Relaxed surfaces of C9Zr12Bi6Au4 (P-31m)

Miller indices refer to the conventional cell with roughly a = 5.9 Å, c = 18.8 Å. A slab's termination, or an adsorbate's site, needn't be the most stable one. Unless it was free, the lattice is the bulk crystal's, which may come from another functional.

A (0001) slab with F added as an adsorbate (Au4Bi6C9FZr12), relaxed in r2SCAN with the first 25 atoms held:
32
Lattice="5.8047 0 0 -2.9024 5.027 0 0 0 31.379" pbc="T T F"
Au 0 0 6.332
Au 2.895 0 6.353
Au -1.448 2.507 6.353
Au 1.455 2.52 6.353
Bi 3.867 0 9.592
Bi 0.969 1.678 9.592
Bi -1.933 3.349 9.592
Zr 0 0 12.17
Zr 2.902 1.676 12.17
Zr 0 3.351 12.17
C 1.935 0 13.334
C -0.967 1.675 13.334
C 1.935 3.352 13.334
Zr 3.87 0 14.799
Zr 0.967 1.676 14.799
Zr -1.935 3.351 14.799
C 0 0 16.11
C 2.902 1.676 16.11
C 0 3.351 16.11
Zr 1.935 0 17.422
Zr -0.967 1.676 17.422
Zr 1.935 3.351 17.422
C 3.87 0 18.886
C 0.967 1.675 18.886
C -1.935 3.352 18.886
Zr 2.907 1.684 20.047
Zr -0.01 3.352 20.049
Zr -2.897 5.019 20.047
Bi 1.965 0.056 22.679
Bi 4.864 1.627 22.694
Bi 1.871 3.353 22.673
F -1.919 3.345 24.173
